Relaxed structures from a DFT study of gaseous GaCl3(OH2); name: aquatrichlorogallium

They can include metastable forms and fragments. An ion may have rearranged or come apart. Learned potentials proposed many of the starting structures.

The neutral form of GaCl3(OH2) (3 Cl, 1 Ga, 2 H and 1 O atoms, singlet), relaxed in ωB97X-D3(BJ):
7
pbc="F F F"
Ga 0.755 0.175 0.377
Cl 1.791 -0.59 -1.341
Cl 0.27 2.266 0.383
Cl 1.068 -0.788 2.246
O -1.129 -0.462 -0.231
H -1.053 -0.91 -1.085
H -1.701 0.309 -0.35

The cation of GaCl3(OH2) (3 Cl, 1 Ga, 2 H and 1 O atoms, charge +1, doublet), relaxed in ωB97X-D3(BJ):
7
pbc="F F F"
Ga 0.572 0.449 0.312
Cl 2.187 -0.64 -0.72
Cl 0.208 2.473 0.554
Cl 1.222 -1.11 1.729
O -1.082 -0.271 -0.48
H -1.26 -1.191 -0.721
H -1.848 0.29 -0.674

The anion of GaCl3(OH2) (3 Cl, 1 Ga, 2 H and 1 O atoms, charge -1, doublet), relaxed in ωB97X-D3(BJ):
7
pbc="F F F"
Ga 1.064 -0.35 1.316
Cl 1.217 -1.171 -0.784
Cl -0.446 1.331 1.233
Cl 3.045 0.566 1.814
O -1.964 -0.169 -1.414
H -1.117 -0.627 -1.497
H -1.8 0.42 -0.666
